Relaxed structures: CdIn4As4Se

In CdIn4As4Se, one As atom in 16 (site 1 of 4) was replaced by S or Ge. All runs used one cell of 40 atoms, in which the atoms and the lattice relaxed.

S substituting for As (site 1 of 4) in CdIn4As4Se (R3m), 1 in 16, relaxed in r2SCAN:
{"group": "R3m", "cell": {"a": 8.689, "c": 52.689}, "sites": [["As", "3a", 0, 0, 0.1516], ["As", "3a", 0, 0, 0.5503], ["As", "3a", 0, 0, 0.7502], ["As", "9b", 0.0009, 0.5004, 0.7513], ["As", "9b", 0.0028, 0.5014, 0.5509], ["As", "9b", 0.1671, 0.3342, 0.484], ["As", "9b", 0.1683, 0.3366, 0.2846], ["Cd", "3a", 0, 0, 0.9996], ["Cd", "9b", 0.0017, 0.5008, 0.0008], ["In", "3a", 0, 0, 0.2022], ["In", "3a", 0, 0, 0.4032], ["In", "3a", 0, 0, 0.6004], ["In", "3a", 0, 0, 0.8011], ["In", "9b", 0.0005, 0.5002, 0.201], ["In", "9b", 0.001, 0.5005, 0.802], ["In", "9b", 0.1675, 0.335, 0.7357], ["In", "9b", 0.17, 0.34, 0.9343], ["S", "3a", 0, 0, 0.9501], ["Se", "3a", 0, 0, 0.3529], ["Se", "9b", 0.1681, 0.3361, 0.6851]]}

S substituting for As (site 1 of 4) in CdIn4As4Se (R3m), 1 in 16, relaxed in PBEsol:
{"group": "R3m", "cell": {"a": 8.646, "c": 52.422}, "sites": [["As", "3a", 0, 0, 0.25], ["As", "3a", 0, 0, 0.4496], ["As", "3a", 0, 0, 0.8482], ["As", "9b", 0.001, 0.5005, 0.8494], ["As", "9b", 0.0035, 0.5018, 0.0484], ["As", "9b", 0.1672, 0.3343, 0.5821], ["As", "9b", 0.1682, 0.3364, 0.7823], ["Cd", "3a", 0, 0, 0.0005], ["Cd", "9b", 0.1675, 0.335, 0.3323], ["In", "3a", 0, 0, 0.1992], ["In", "3a", 0, 0, 0.3995], ["In", "3a", 0, 0, 0.597], ["In", "3a", 0, 0, 0.7976], ["In", "9b", 0.0019, 0.501, 0.5979], ["In", "9b", 0.0062, 0.5031, 0.3988], ["In", "9b", 0.1669, 0.3338, 0.1323], ["In", "9b", 0.1672, 0.3345, 0.5314], ["S", "3a", 0, 0, 0.0497], ["Se", "3a", 0, 0, 0.6474], ["Se", "9b", 0.003, 0.5015, 0.6486]]}

S substituting for As (site 1 of 4) in CdIn4As4Se (R3m), 1 in 16, relaxed in r2SCAN+rVV10:
{"group": "R3m", "cell": {"a": 8.647, "c": 52.454}, "sites": [["As", "3a", 0, 0, 0.1517], ["As", "3a", 0, 0, 0.5503], ["As", "3a", 0, 0, 0.7501], ["As", "9b", 0.001, 0.5005, 0.7512], ["As", "9b", 0.0029, 0.5014, 0.551], ["As", "9b", 0.1671, 0.3343, 0.484], ["As", "9b", 0.1683, 0.3367, 0.2847], ["Cd", "3a", 0, 0, 0.9995], ["Cd", "9b", 0.0016, 0.5008, 0.0008], ["In", "3a", 0, 0, 0.2023], ["In", "3a", 0, 0, 0.4032], ["In", "3a", 0, 0, 0.6004], ["In", "3a", 0, 0, 0.801], ["In", "9b", 0.0004, 0.5002, 0.201], ["In", "9b", 0.0012, 0.5006, 0.8019], ["In", "9b", 0.1675, 0.3351, 0.7356], ["In", "9b", 0.1699, 0.3398, 0.9344], ["S", "3a", 0, 0, 0.9501], ["Se", "3a", 0, 0, 0.3529], ["Se", "9b", 0.1682, 0.3363, 0.685]]}

Ge substituting for As (site 1 of 4) in CdIn4As4Se (R3m), 1 in 16, spin-polarized, relaxed in r2SCAN:
{"group": "R3m", "cell": {"a": 8.624, "c": 53.345}, "sites": [["As", "3a", 0, 0, 0.1506], ["As", "3a", 0, 0, 0.5512], ["As", "3a", 0, 0, 0.7521], ["As", "9b", 0.0008, 0.5004, 0.1513], ["As", "9b", 0.0014, 0.5007, 0.9508], ["As", "9b", 0.1669, 0.3339, 0.0847], ["As", "9b", 0.1675, 0.3349, 0.884], ["Cd", "3a", 0, 0, 0.0004], ["Cd", "9b", 0.1673, 0.3346, 0.3332], ["Ge", "3a", 0, 0, 0.9523], ["In", "3a", 0, 0, 0.2003], ["In", "3a", 0, 0, 0.4017], ["In", "3a", 0, 0, 0.6012], ["In", "3a", 0, 0, 0.8019], ["In", "9b", 0.0006, 0.5003, 0.2011], ["In", "9b", 0.0014, 0.5007, 0.4023], ["In", "9b", 0.0044, 0.5022, 0.6005], ["In", "9b", 0.1671, 0.3342, 0.1345], ["Se", "3a", 0, 0, 0.3523], ["Se", "9b", 0.0017, 0.5009, 0.3531]]}

Ge substituting for As (site 1 of 4) in CdIn4As4Se (R3m), 1 in 16, spin-polarized, relaxed in PBEsol:
{"group": "R3m", "cell": {"a": 8.588, "c": 53.075}, "sites": [["As", "3a", 0, 0, 0.1505], ["As", "3a", 0, 0, 0.5514], ["As", "3a", 0, 0, 0.752], ["As", "9b", 0.0009, 0.5004, 0.1513], ["As", "9b", 0.0016, 0.5008, 0.9511], ["As", "9b", 0.167, 0.3339, 0.0845], ["As", "9b", 0.1675, 0.335, 0.8841], ["Cd", "3a", 0, 0, 0.0008], ["Cd", "9b", 0.1673, 0.3346, 0.3335], ["Ge", "3a", 0, 0, 0.9526], ["In", "3a", 0, 0, 0.2003], ["In", "3a", 0, 0, 0.4015], ["In", "3a", 0, 0, 0.6014], ["In", "3a", 0, 0, 0.8018], ["In", "9b", 0.0008, 0.5004, 0.2012], ["In", "9b", 0.0015, 0.5008, 0.4021], ["In", "9b", 0.0043, 0.5021, 0.6005], ["In", "9b", 0.1671, 0.3343, 0.1344], ["Se", "3a", 0, 0, 0.352], ["Se", "9b", 0.0017, 0.5008, 0.3527]]}

Ge substituting for As (site 1 of 4) in CdIn4As4Se (R3m), 1 in 16, spin-polarized, relaxed in r2SCAN+rVV10:
{"group": "R3m", "cell": {"a": 8.582, "c": 53.111}, "sites": [["As", "3a", 0, 0, 0.1505], ["As", "3a", 0, 0, 0.5513], ["As", "3a", 0, 0, 0.7521], ["As", "9b", 0.0008, 0.5004, 0.1513], ["As", "9b", 0.0016, 0.5008, 0.9508], ["As", "9b", 0.167, 0.3339, 0.0846], ["As", "9b", 0.1675, 0.335, 0.884], ["Cd", "3a", 0, 0, 0.0005], ["Cd", "9b", 0.1673, 0.3346, 0.3332], ["Ge", "3a", 0, 0, 0.9523], ["In", "3a", 0, 0, 0.2003], ["In", "3a", 0, 0, 0.4016], ["In", "3a", 0, 0, 0.6013], ["In", "3a", 0, 0, 0.8019], ["In", "9b", 0.0006, 0.5003, 0.2012], ["In", "9b", 0.0015, 0.5007, 0.4023], ["In", "9b", 0.0047, 0.5023, 0.6005], ["In", "9b", 0.1671, 0.3343, 0.1345], ["Se", "3a", 0, 0, 0.3523], ["Se", "9b", 0.0018, 0.5009, 0.353]]}
